Relaxed crystal structures

Ru2CrSi (Fm-3m), relaxed in PBE:
{"group": "Fm-3m", "cell": {"a": 5.913}, "sites": [["Cr", "4a", 0, 0, 0], ["Si", "4b", 0.5, 0.5, 0.5], ["Ru", "8c", 0.25, 0.25, 0.25]]}

ThCr2Si2 (I4/mmm), relaxed in PBE:
{"group": "I4/mmm", "cell": {"a": 4.089, "c": 10.434}, "sites": [["Th", "2a", 0, 0, 0], ["Cr", "4d", 0, 0.5, 0.25], ["Si", "4e", 0, 0, 0.3817]]}
